Relaxed crystal structures

LaBiOS2 (P4/nmm), relaxed in vdW-DF-cx:
{"group": "P4/nmm", "origin": 2, "cell": {"a": 4.02, "c": 13.857}, "sites": [["La", "2c", 0.25, 0.25, 0.09], ["Bi", "2c", 0.25, 0.25, 0.6293], ["O", "2a", 0.75, 0.25, 0], ["S", "2c", 0.25, 0.25, 0.3918], ["S", "2c", 0.25, 0.25, 0.8099]]}

LaOS (Cmce), relaxed in vdW-DF-cx:
{"group": "Cmce", "cell": {"a": 13.136, "b": 5.894, "c": 5.889}, "sites": [["La", "8d", 0.3396, 0, 0], ["O", "8e", 0.25, 0.2551, 0.25], ["S", "8f", 0, 0.127, 0.1273]]}

LaS2 (P21/c), relaxed in vdW-DF-cx:
{"group": "P2_1/c", "cell": {"a": 8.134, "b": 4.08, "c": 8.093, "beta": 89.91}, "sites": [["La", "4e", 0.2767, 0.2848, 0.1296], ["S", "4e", 0.6358, 0.2606, 0.1251], ["S", "4e", 0.0018, 0.8419, 0.1072]]}

La4O4S3 (Amm2), relaxed in vdW-DF-cx:
{"group": "Amm2", "cell": {"a": 8.368, "b": 4.012, "c": 12.754}, "sites": [["La", "4c", 0.2349, 0, 0.094], ["La", "2a", 0, 0, 0.3978], ["La", "2b", 0.5, 0, 0.417], ["O", "2a", 0, 0, -0.0095], ["O", "2b", 0.5, 0, 0.0206], ["O", "4c", 0.2432, 0, 0.4917], ["S", "2a", 0, 0, 0.714], ["S", "4c", 0.3693, 0, 0.7577]]}

Bi2O2S (I4/mmm), relaxed in vdW-DF-cx:
{"group": "I4/mmm", "cell": {"a": 3.828, "c": 11.935}, "sites": [["Bi", "4e", 0, 0, 0.3578], ["O", "4d", 0, 0.5, 0.25], ["S", "2a", 0, 0, 0]]}
